Relaxed structures from a DFT study of an O vacancy near the interface of amorphous Al2O3 on amorphous In3GaZn2O8

They can include metastable forms and reference structures, such as a clean host or a free molecule. Learned potentials proposed many of the starting structures, and made any amorphous part.

A periodic cell (Al52Ga10In30O157Zn20, charge +1, net moment 1 μB), relaxed in HSE06:
269
Lattice="11 0 0 0 11 0 0 0 26.1985" pbc="T T T"
O 7.571 9.521 0.248
O 0.342 10.096 0.177
In 8.234 3.57 0.437
O 5.552 7.221 0.593
In 2.586 3.803 0.654
Zn 6.965 0.281 0.826
Zn 3.618 0.4 0.787
O 9.256 5.205 1.015
In 3.497 7.525 1.03
Ga 5.751 5.345 1.051
O 1.372 7.753 1.083
In 9.401 9.121 1.091
O 6.024 3.257 1.155
O 3.883 5.267 1.401
In 0.113 6.074 1.399
Zn 0.06 2.468 1.619
O 9.192 2.279 1.714
O 3.295 9.713 1.718
O 3.322 2.083 1.928
Zn 1.36 9.745 1.938
O 1.065 4.018 2.25
O 5.881 0.171 2.437
O 9.491 7.516 2.401
O 0.88 0.828 2.55
O 8.879 10.526 2.583
O 6.553 5.714 2.746
Zn 8.495 5.752 2.734
In 5.381 2.17 2.783
O 3.908 7.307 3.107
Zn 4.132 5.211 3.409
Ga 10.356 0.111 3.496
Ga 2.365 1.558 3.474
Zn 8.896 2.716 3.559
O 0.591 6.529 3.584
O 0.282 9.464 3.624
In 4.269 9.451 3.57
O 7.178 1.981 3.968
O 9.462 4.507 4.016
Ga 10.225 7.755 4.116
O 4.753 3.55 4.185
O 6.149 8.945 4.179
In 7.268 10.714 4.166
O 3.519 0.345 4.288
In 0.671 4.464 4.296
Zn 2.334 7.123 4.276
O 10.054 1.48 4.628
In 6.456 6.924 4.59
O 2.682 5.29 4.829
O 1.779 2.599 4.876
O 8.564 7.154 4.995
O 2.96 8.704 5.236
Zn 1.207 9.504 5.388
In 6.32 2.902 5.629
O 8.82 10.172 5.61
O 6.882 5.011 5.684
O 10.855 8.115 5.891
Zn 4.339 0.503 6.042
O 6.355 0.493 6.003
In 8.98 4.982 6.056
In 3.126 3.892 6.21
O 0.124 4.87 6.272
O 5.19 6.955 6.27
In 9.155 1.043 6.496
Zn 1.165 1.604 6.515
O 4.521 2.392 6.599
O 8.121 2.948 6.763
In 8.89 8.409 6.844
O 1.167 10.665 6.88
Zn 0.387 6.582 7.058
In 3.894 8.25 7.126
Zn 5.871 5.478 7.311
O 10.601 2.034 7.494
O 9.358 6.417 7.642
O 4.325 10.285 7.613
O 2.129 2.834 7.747
O 1.789 7.757 7.874
O 7.191 8.745 7.995
In 6.447 10.753 8.011
O 4.177 4.709 8.067
Ga 0.931 9.463 8.221
O 8.365 0.556 8.42
In 4.007 2.519 8.686
O 10.185 9.127 8.798
O 5.956 1.702 8.938
In 7.779 2.769 8.859
O 6.822 4.814 8.922
In 0.36 2.992 9.107
Zn 8.635 5.586 9.242
O 4.375 8.007 9.225
O 9.431 3.833 9.738
Zn 2.248 7.496 9.828
O 1.826 9.634 9.835
In 3.953 10.088 9.848
In 6.544 8.125 9.876
O 3.269 1.056 9.982
In 4.793 5.207 10.032
In 9.255 0.082 10.215
O 6.059 10.15 10.218
Ga 10.132 8.042 10.344
O 10.865 1.305 10.362
O 1.754 3.749 10.415
O 8.485 7.177 10.422
Zn 1.515 0.419 10.66
O 4.585 3.258 10.702
O 0.506 6.909 10.671
Zn 5.944 1.681 10.94
O 7.959 1.684 10.914
O 3.178 6.293 11.056
O 5.984 6.487 11.146
Ga 2.951 2.776 11.543
O 9.827 9.497 11.535
In 9.225 2.969 11.888
In 1.383 5.308 11.876
O 3.695 9.493 12.008
Zn 7.839 6.38 12.161
O 2.094 1.307 12.307
In 4.45 7.449 12.291
O 10.794 4.034 12.523
O 5.328 1.186 12.688
O 7.955 4.531 12.7
O 6.192 8.521 12.732
Zn 5.516 10.306 12.696
O 2.862 4.087 12.837
O 10.033 1.407 13.325
Ga 9.913 8.924 13.307
O 8.67 7.556 13.523
Ga 0.854 1.421 13.609
In 2.454 9.415 13.664
O 0.608 8.35 13.787
O 3.38 7.505 14.016
O 0.926 5.629 14.097
Ga 5.888 1.914 14.248
Al 10.982 4.186 14.25
O 5.606 3.771 14.266
Al 7.376 4.135 14.299
Zn 3.781 4.356 14.399
O 7.685 2.373 14.507
In 7.113 8.532 14.578
O 1.357 10.927 14.573
O 6.366 10.489 14.678
O 0.971 2.833 14.777
O 9.409 9.907 14.819
Al 0.741 7.061 15.004
In 9.165 1.057 15.214
O 9.573 4.394 15.321
O 7.281 5.57 15.42
Al 3.626 7.583 15.842
O 3.061 9.342 15.765
O 4.024 5.716 15.893
O 10.19 7.22 15.899
O 5.611 7.625 15.922
O 5.256 1.521 16.003
Al 8.954 5.934 16.033
Al 6.19 0.038 16.319
O 3.019 3.462 16.312
O 1.915 6.852 16.284
Al 9.747 8.937 16.294
Al 1.806 10.489 16.267
Al 5.732 5.795 16.402
Al 1.235 2.577 16.541
O 8.06 8.422 16.593
O 10.402 2.004 16.717
Al 2.381 5.136 16.699
O 7.876 0.353 16.811
O 2.056 1.081 16.932
O 0.267 9.697 16.937
Al 4.522 2.801 17.024
O 0.683 4.267 17.067
Al 9.785 3.604 17.265
O 5.689 4.141 17.274
O 5.519 9.813 17.395
Al 6.523 8.222 17.453
O 8.875 5.182 17.649
O 8.046 2.891 17.76
O 3.849 7.708 17.864
O 6.574 6.39 17.957
Al 7.237 4.422 18.119
Al 7.964 1.257 18.316
Al 4.067 9.374 18.268
O 2.57 10.206 18.27
O 4.155 1.974 18.531
O 2.55 5.259 18.453
Al 0.794 9.616 18.674
Al 2.504 1.068 18.78
O 1.428 2.542 18.851
Al 2.615 6.941 18.866
O 6.478 0.683 19.119
O 10.184 3.475 19.136
Al 1.081 4.341 19.053
O 1.26 7.988 19.152
O 6.846 8.546 19.203
O 10.111 9.107 19.28
O 9.294 0.876 19.427
O 0.039 5.744 19.428
O 0.782 0.195 19.581
Al 10.863 1.853 19.554
Al 7.202 6.804 19.644
Al 10.593 7.422 19.84
O 7.398 4.74 19.877
Al 9.414 5.018 19.86
O 8.895 6.779 19.943
Al 5.008 1.531 20.043
O 4.625 9.345 20.061
Al 6.405 10.121 20.051
Al 9.432 10.332 20.307
O 3.309 0.779 20.504
O 3.349 6.799 20.488
O 1.781 4.357 20.915
O 5.946 6.503 20.882
O 5.842 2.824 21.02
Al 4.724 7.748 21.021
O 7.882 10.055 21.062
O 0.433 1.904 21.293
Al 6.095 4.662 21.324
O 5.598 0.293 21.358
Al 0.984 0.184 21.47
O 9.77 4.655 21.583
Al 2.88 5.543 21.626
O 10.94 7.423 21.587
O 2.039 9.709 21.599
Al 3.825 10.338 21.596
O 10.392 10.436 21.754
Al 1.325 3.135 22.093
O 4.316 4.643 22.189
Al 6.491 1.684 22.345
Al 1.35 8.199 22.346
O 4.156 8.603 22.43
Al 0.009 5.765 22.462
O 8.137 2.36 22.692
O 1.857 6.488 22.716
Al 7.506 9.598 22.736
O 7.117 4.915 22.824
O 2.715 2.494 23.029
Al 8.76 4.176 22.96
O 3.97 0.017 23.335
O 0.617 4.155 23.311
O 1.026 0.418 23.425
O 6.976 0.161 23.535
Al 4.12 3.455 23.514
Al 10.396 10.119 23.475
O 8.959 9.007 23.552
O 5.55 2.429 23.694
O 9.742 5.942 23.721
Al 2.629 0.94 23.897
O 0.606 8.832 23.852
O 4.944 6.523 24.05
Al 4.175 8.046 24.119
Al 6.486 5.836 24.232
Al 8.586 1.672 24.283
Al 9.218 7.438 24.425
Al 5.396 10.901 24.39
O 9.832 0.449 24.575
O 9.33 3.439 24.579
O 7.519 7.162 24.846
O 5.378 9.195 24.85
Al 0.06 3.916 24.96
O 2.797 8.159 25.218
O 3.991 3.449 25.295
Al 0.525 0.664 25.395
O 2.33 0.701 25.573
O 7.456 1.867 25.639
Al 5.68 2.667 25.596
O 6.547 4.667 25.564
Al 0.995 8.448 25.596
O 0.43 2.392 25.843
O 10.242 7.78 25.815
Al 6.534 8.276 25.826
O 5.192 0.847 25.867
O 1.022 4.999 25.957

A periodic cell (Al52Ga10In30O157Zn20), relaxed in HSE06:
269
Lattice="11 0 0 0 11 0 0 0 26.1985" pbc="T T T"
O 0.385 10.112 0.182
In 8.32 3.502 0.288
O 7.5 9.446 0.27
In 2.577 3.729 0.645
O 5.511 7.119 0.602
Zn 6.89 0.208 0.831
Zn 3.576 0.344 0.767
O 9.255 5.17 1.007
O 5.985 3.172 1.142
Ga 5.734 5.239 1.054
In 3.446 7.445 1.08
O 1.297 7.717 1.127
In 9.352 9.105 1.123
O 3.859 5.192 1.424
In 0.114 5.996 1.426
Zn 0.052 2.4 1.555
O 9.175 2.266 1.686
O 3.267 9.669 1.729
O 3.298 2.031 1.926
Zn 1.326 9.737 1.933
O 1.038 3.951 2.271
O 9.431 7.484 2.424
O 5.837 0.119 2.46
O 0.857 0.801 2.569
O 8.845 10.52 2.588
Zn 8.461 5.701 2.695
In 5.352 2.128 2.784
O 6.523 5.649 2.757
O 3.897 7.262 3.134
Zn 4.114 5.168 3.419
Ga 10.329 0.096 3.503
Ga 2.338 1.535 3.476
Zn 8.864 2.71 3.512
O 0.565 6.49 3.603
O 0.241 9.442 3.625
In 4.256 9.436 3.565
O 7.157 1.956 3.957
O 9.431 4.49 4.018
Ga 10.195 7.72 4.115
O 4.725 3.504 4.195
O 6.131 8.918 4.189
In 7.247 10.693 4.172
O 3.501 0.329 4.294
In 0.639 4.416 4.305
Zn 2.31 7.093 4.29
O 10.025 1.484 4.612
In 6.433 6.893 4.58
O 2.659 5.26 4.833
O 1.769 2.57 4.891
O 8.535 7.135 5.022
O 2.94 8.686 5.227
Zn 1.184 9.482 5.374
In 6.311 2.881 5.622
O 8.812 10.17 5.603
O 6.853 4.99 5.687
O 10.837 8.095 5.887
Zn 4.316 0.501 6.043
O 6.335 0.486 5.997
In 8.957 4.986 6.05
In 3.122 3.87 6.207
O 0.1 4.853 6.279
O 5.172 6.942 6.27
In 9.152 1.049 6.482
Zn 1.167 1.582 6.53
O 4.518 2.384 6.616
O 8.114 2.945 6.756
In 8.877 8.403 6.837
O 1.172 10.647 6.865
Zn 0.372 6.57 7.059
In 3.887 8.252 7.117
Zn 5.855 5.47 7.315
O 10.604 2.005 7.508
O 9.351 6.416 7.644
O 4.312 10.284 7.605
O 2.125 2.825 7.75
O 1.781 7.756 7.865
O 7.179 8.744 7.98
In 6.437 10.757 8.003
O 4.17 4.707 8.084
Ga 0.933 9.464 8.219
O 8.358 0.554 8.398
In 4.003 2.535 8.703
O 10.184 9.147 8.795
O 5.953 1.712 8.932
In 7.778 2.771 8.85
O 6.822 4.819 8.923
In 0.37 3 9.107
Zn 8.635 5.591 9.247
O 4.366 8.023 9.221
O 9.438 3.835 9.709
Zn 2.265 7.508 9.813
O 1.828 9.646 9.833
In 6.55 8.145 9.871
In 3.959 10.097 9.85
O 3.28 1.059 9.985
In 4.809 5.211 10.046
In 9.274 0.086 10.178
O 6.065 10.171 10.18
Ga 10.139 8.058 10.341
O 10.88 1.312 10.356
O 1.8 3.763 10.391
O 8.492 7.197 10.408
O 0.514 6.918 10.635
Zn 1.531 0.437 10.67
O 4.601 3.264 10.717
Zn 5.954 1.658 10.932
O 7.97 1.677 10.887
O 3.194 6.318 11.054
O 5.989 6.518 11.137
O 9.832 9.52 11.52
Ga 2.969 2.807 11.567
In 1.403 5.331 11.842
In 9.219 2.971 11.866
O 3.709 9.542 12.019
Zn 7.849 6.409 12.149
O 2.1 1.343 12.316
In 4.461 7.492 12.286
O 10.844 3.995 12.43
O 7.946 4.544 12.61
O 5.348 1.23 12.7
O 6.205 8.555 12.724
O 2.885 4.128 12.85
Zn 5.508 10.343 12.793
O 10.031 1.427 13.32
Ga 9.911 8.979 13.303
O 8.68 7.598 13.504
Ga 0.85 1.464 13.615
O 0.616 8.405 13.748
In 2.459 9.463 13.67
O 0.871 5.689 13.995
O 3.401 7.541 14.013
Ga 5.902 2.048 14.22
Al 10.954 4.229 14.153
O 5.678 3.891 14.259
Al 7.525 4.217 14.291
Zn 3.845 4.481 14.375
O 7.707 2.42 14.477
In 7.114 8.521 14.589
O 1.353 10.975 14.583
O 6.348 10.466 14.692
O 0.932 2.9 14.762
O 9.426 9.951 14.825
Al 0.74 7.099 14.945
O 9.441 4.507 15.022
In 9.155 1.1 15.216
O 7.274 5.701 15.364
O 3.048 9.383 15.747
O 5.253 1.583 15.948
O 4.044 5.771 15.913
Al 8.969 5.973 15.945
O 10.198 7.266 15.857
Al 3.625 7.632 15.855
O 5.613 7.683 15.948
O 1.911 6.877 16.212
Al 6.158 0.079 16.304
O 3.002 3.534 16.304
Al 9.762 8.973 16.299
Al 1.807 10.532 16.285
Al 5.763 5.853 16.395
Al 1.219 2.653 16.524
O 8.071 8.486 16.61
O 10.379 2.082 16.711
Al 2.375 5.202 16.714
O 7.843 0.417 16.795
O 2.032 1.146 16.913
Al 4.536 2.881 16.97
O 0.273 9.731 16.962
O 0.644 4.326 17.074
O 5.734 4.192 17.24
Al 9.79 3.608 17.425
O 5.499 9.867 17.412
O 8.895 5.184 17.528
Al 6.528 8.276 17.469
O 8.05 2.917 17.832
O 3.85 7.763 17.865
O 6.622 6.42 17.967
Al 7.273 4.486 18.114
O 2.581 10.268 18.248
Al 7.945 1.267 18.332
Al 4.074 9.415 18.333
O 4.179 2.056 18.465
O 2.544 5.334 18.465
Al 2.513 1.142 18.745
Al 0.82 9.646 18.708
O 1.415 2.597 18.836
Al 2.717 6.989 18.97
O 6.466 0.682 19.128
Al 1.113 4.394 19.106
O 10.174 3.509 19.224
O 1.321 8.014 19.169
O 6.819 8.577 19.215
O 10.151 9.117 19.318
O 9.298 0.888 19.413
O 0.034 5.758 19.5
O 0.783 0.241 19.591
Al 10.873 1.869 19.57
Al 7.224 6.851 19.679
O 7.486 4.773 19.876
Al 10.665 7.456 19.924
Al 5.04 1.595 19.966
Al 9.427 5.058 20.014
O 8.925 6.832 20.036
O 4.574 9.402 20.145
Al 6.372 10.119 20.119
Al 9.42 10.346 20.307
O 3.358 0.898 20.413
O 3.483 6.837 20.551
O 1.863 4.357 20.898
O 5.98 6.464 20.9
O 5.896 2.869 20.959
O 7.879 10.1 21.061
O 0.422 1.952 21.296
Al 6.129 4.683 21.315
Al 4.886 7.832 21.324
O 5.58 0.38 21.36
Al 0.905 0.231 21.543
Al 3.771 10.492 21.502
Al 2.963 5.552 21.631
O 0.149 7.464 21.63
O 2.045 9.858 21.557
O 9.774 4.669 21.712
O 10.352 10.446 21.773
Al 1.39 3.139 22.083
O 4.38 4.622 22.187
Al 6.44 1.706 22.279
Al 1.674 8.21 22.392
Al 0.133 5.806 22.569
O 3.677 8.379 22.572
Al 7.302 9.323 22.579
O 8.128 2.181 22.716
O 7.161 4.816 22.831
O 1.935 6.388 22.787
Al 8.737 3.932 22.943
O 2.799 2.476 22.969
O 0.698 4.116 23.318
O 3.973 10.969 23.295
O 1.041 0.523 23.419
O 8.846 8.818 23.415
Al 10.286 9.879 23.415
Al 4.155 3.457 23.512
O 6.976 10.994 23.578
O 5.574 2.404 23.68
Al 2.667 0.954 23.882
O 10.026 6.025 23.895
O 0.693 8.852 23.851
O 4.977 6.426 24.062
Al 8.322 1.157 24.2
Al 6.521 5.733 24.239
Al 4.096 7.886 24.208
Al 5.363 10.764 24.375
O 9.782 0.226 24.524
Al 9.199 7.388 24.461
O 9.324 3.542 24.576
Al 0.044 3.937 24.925
O 7.516 7.062 24.889
O 5.308 9.074 24.864
Al 0.508 0.621 25.276
O 4 3.394 25.289
O 2.756 8.037 25.322
O 2.337 0.713 25.549
O 7.45 1.743 25.627
Al 5.679 2.588 25.591
O 6.557 4.566 25.568
Al 0.959 8.451 25.623
O 5.167 0.757 25.832
O 0.358 2.344 25.785
O 10.177 7.902 25.82
Al 6.493 8.176 25.839
O 1.044 4.935 25.991

A periodic cell (Al52Ga10In30O157Zn20), relaxed in HSE06:
269
Lattice="11 0 0 0 11 0 0 0 26.1985" pbc="T T T"
O 0.317 10.062 0.212
In 8.284 3.499 0.326
O 7.508 9.443 0.3
O 5.409 7.104 0.394
In 2.554 3.729 0.659
Zn 6.888 0.217 0.808
Zn 3.577 0.338 0.758
O 9.181 5.179 1.011
Ga 5.704 5.27 0.997
O 6.036 3.237 1.12
In 3.41 7.446 1.098
O 1.28 7.704 1.123
In 9.376 9.097 1.103
O 3.842 5.199 1.415
In 0.058 6.002 1.416
Zn 0.055 2.368 1.59
O 9.181 2.251 1.688
O 3.261 9.663 1.734
O 3.305 2.03 1.917
Zn 1.324 9.731 1.944
O 1.024 3.939 2.271
O 5.844 0.137 2.442
O 9.455 7.473 2.406
O 0.871 0.78 2.584
O 8.858 10.5 2.596
In 5.378 2.146 2.748
O 6.485 5.738 2.694
Zn 8.427 5.714 2.716
O 3.908 7.267 3.13
Zn 4.142 5.175 3.413
Ga 10.329 0.076 3.526
Ga 2.354 1.537 3.482
Zn 8.882 2.708 3.517
O 0.574 6.486 3.598
O 0.25 9.427 3.634
In 4.247 9.443 3.576
O 7.169 1.962 3.943
O 9.425 4.499 4.01
Ga 10.204 7.716 4.11
O 4.755 3.506 4.158
O 6.128 8.937 4.181
In 7.254 10.705 4.162
O 3.505 0.329 4.301
In 0.649 4.419 4.301
Zn 2.317 7.086 4.294
O 10.039 1.486 4.614
In 6.429 6.916 4.584
O 2.679 5.255 4.824
O 1.778 2.575 4.891
O 8.535 7.146 4.999
O 2.939 8.681 5.227
Zn 1.185 9.477 5.389
In 6.31 2.885 5.609
O 8.823 10.179 5.596
O 6.853 5.002 5.662
O 10.836 8.09 5.887
Zn 4.325 0.515 6.047
O 6.346 0.5 5.994
In 8.959 4.98 6.049
In 3.104 3.893 6.238
O 0.111 4.859 6.269
O 5.168 6.946 6.267
In 9.156 1.057 6.486
Zn 1.165 1.589 6.531
O 4.514 2.404 6.605
O 8.109 2.955 6.748
In 8.884 8.409 6.834
O 1.16 10.652 6.871
Zn 0.371 6.573 7.066
In 3.888 8.258 7.123
Zn 5.858 5.471 7.305
O 10.6 2.041 7.496
O 9.346 6.411 7.632
O 4.32 10.289 7.599
O 2.126 2.82 7.762
O 1.783 7.761 7.864
O 7.182 8.744 7.97
In 6.444 10.758 8.002
O 4.167 4.715 8.079
Ga 0.934 9.469 8.229
O 8.365 0.559 8.399
In 4.008 2.529 8.704
O 10.184 9.139 8.79
O 5.96 1.715 8.93
In 7.782 2.775 8.85
O 6.821 4.821 8.911
In 0.369 2.997 9.123
Zn 8.636 5.589 9.246
O 4.376 8.024 9.216
O 9.435 3.835 9.714
Zn 2.26 7.514 9.818
O 1.835 9.64 9.838
In 6.555 8.142 9.868
In 3.969 10.089 9.86
O 3.293 1.046 9.979
In 4.802 5.216 10.044
In 9.272 0.087 10.189
O 6.08 10.169 10.173
O 10.893 1.292 10.338
Ga 10.138 8.058 10.344
O 1.804 3.768 10.397
O 8.492 7.195 10.403
O 0.509 6.913 10.626
Zn 1.548 0.437 10.679
O 4.601 3.265 10.71
Zn 5.955 1.657 10.933
O 7.973 1.678 10.892
O 3.194 6.326 11.05
O 5.99 6.514 11.132
O 9.833 9.518 11.521
Ga 2.974 2.823 11.581
In 1.404 5.337 11.847
In 9.211 2.969 11.892
O 3.718 9.537 12.025
Zn 7.849 6.414 12.152
O 2.11 1.352 12.319
In 4.468 7.483 12.298
O 10.848 3.986 12.43
O 7.95 4.551 12.622
O 5.35 1.228 12.698
O 6.214 8.546 12.721
Zn 5.516 10.338 12.799
O 2.905 4.149 12.854
O 10.049 1.423 13.326
Ga 9.923 8.976 13.309
O 8.689 7.597 13.5
Ga 0.868 1.46 13.63
O 0.629 8.407 13.748
In 2.475 9.459 13.689
O 0.862 5.699 13.973
O 3.412 7.533 14.024
Ga 5.905 2.044 14.221
Al 10.965 4.229 14.152
O 5.679 3.885 14.263
Al 7.522 4.212 14.299
Zn 3.838 4.468 14.411
O 7.716 2.413 14.458
In 7.123 8.516 14.591
O 1.378 10.978 14.6
O 6.365 10.467 14.676
O 0.966 2.914 14.756
O 9.44 9.946 14.83
Al 0.754 7.097 14.945
O 9.461 4.495 15.042
In 9.165 1.096 15.22
O 7.286 5.684 15.377
O 3.065 9.376 15.757
O 5.261 1.576 15.95
O 4.055 5.768 15.94
O 10.21 7.257 15.853
Al 3.634 7.624 15.875
O 5.625 7.666 15.946
Al 8.98 5.968 15.955
O 1.922 6.869 16.21
Al 6.17 0.072 16.293
O 3.023 3.54 16.328
Al 9.774 8.962 16.304
Al 1.827 10.53 16.314
Al 5.773 5.84 16.411
Al 1.247 2.662 16.519
O 8.081 8.465 16.603
O 10.409 2.083 16.691
O 7.854 0.403 16.785
Al 2.4 5.218 16.765
O 2.046 1.156 16.924
Al 4.544 2.858 16.996
O 0.289 9.706 16.97
O 0.681 4.327 17.092
O 5.742 4.173 17.25
Al 9.804 3.6 17.404
O 5.511 9.854 17.377
O 8.911 5.177 17.536
Al 6.529 8.27 17.464
O 8.065 2.899 17.783
O 3.874 7.757 17.896
O 6.632 6.401 17.977
Al 7.29 4.463 18.107
O 2.574 10.259 18.223
Al 7.939 1.259 18.323
Al 4.088 9.428 18.328
O 4.178 2.029 18.488
O 2.576 5.353 18.52
Al 0.85 9.611 18.718
Al 2.51 1.134 18.77
O 1.426 2.597 18.87
O 6.465 0.684 19.121
Al 1.133 4.393 19.115
Al 2.82 6.993 19.093
O 10.17 3.487 19.199
O 1.379 7.994 19.238
O 6.835 8.576 19.197
O 10.174 9.085 19.315
O 9.295 0.862 19.394
O 0.036 5.742 19.483
O 0.782 0.234 19.569
Al 10.863 1.859 19.556
Al 7.225 6.873 19.674
O 7.521 4.692 19.867
Al 10.678 7.428 19.924
Al 5.024 1.552 19.999
Al 9.43 5.03 19.983
O 8.925 6.805 20.028
O 4.573 9.534 20.059
Al 6.333 10.105 20.096
Al 9.395 10.312 20.28
O 3.328 0.892 20.461
O 3.564 6.798 20.694
O 1.842 4.352 20.941
O 6.058 6.389 20.926
O 5.885 2.852 20.973
O 7.855 10.061 21.039
O 0.386 1.932 21.297
Al 6.214 4.62 21.285
O 5.613 0.377 21.378
Al 0.88 0.215 21.491
O 1.982 9.833 21.525
Al 3.746 10.392 21.482
O 0.128 7.434 21.641
O 9.825 4.628 21.668
Al 2.954 5.509 21.707
O 10.318 10.445 21.748
Al 5.041 7.577 21.798
Al 1.335 3.122 22.093
Al 6.482 1.697 22.275
O 4.363 4.575 22.285
Al 1.651 8.199 22.382
Al 0.101 5.786 22.552
O 3.636 8.511 22.583
Al 7.325 9.364 22.595
O 8.141 2.252 22.729
O 7.184 4.823 22.826
O 1.908 6.384 22.831
O 2.71 2.416 23.002
Al 8.808 4.048 23
O 0.66 4.101 23.349
O 3.961 10.971 23.279
O 0.967 0.441 23.422
O 8.866 8.859 23.435
Al 10.315 9.935 23.41
Al 4.109 3.342 23.508
O 7.014 0.039 23.575
O 5.094 6.744 23.585
O 5.545 2.32 23.686
O 9.824 5.948 23.775
Al 2.601 0.861 23.859
O 0.672 8.827 23.858
Al 6.481 5.801 24.14
Al 8.36 1.25 24.205
Al 4.078 8.063 24.225
Al 5.373 10.885 24.342
Al 9.171 7.386 24.42
O 9.769 0.25 24.563
O 9.339 3.471 24.628
O 7.477 7.096 24.861
O 5.306 9.189 24.889
Al 0.064 3.845 24.964
Al 0.485 0.573 25.311
O 3.96 3.369 25.289
O 2.746 8.025 25.329
O 2.311 0.573 25.532
O 6.404 4.625 25.461
O 7.432 1.777 25.628
Al 5.666 2.624 25.576
Al 0.935 8.412 25.617
O 0.429 2.297 25.826
O 10.174 7.807 25.799
Al 6.487 8.231 25.812
O 5.163 0.801 25.855
O 0.996 4.924 26
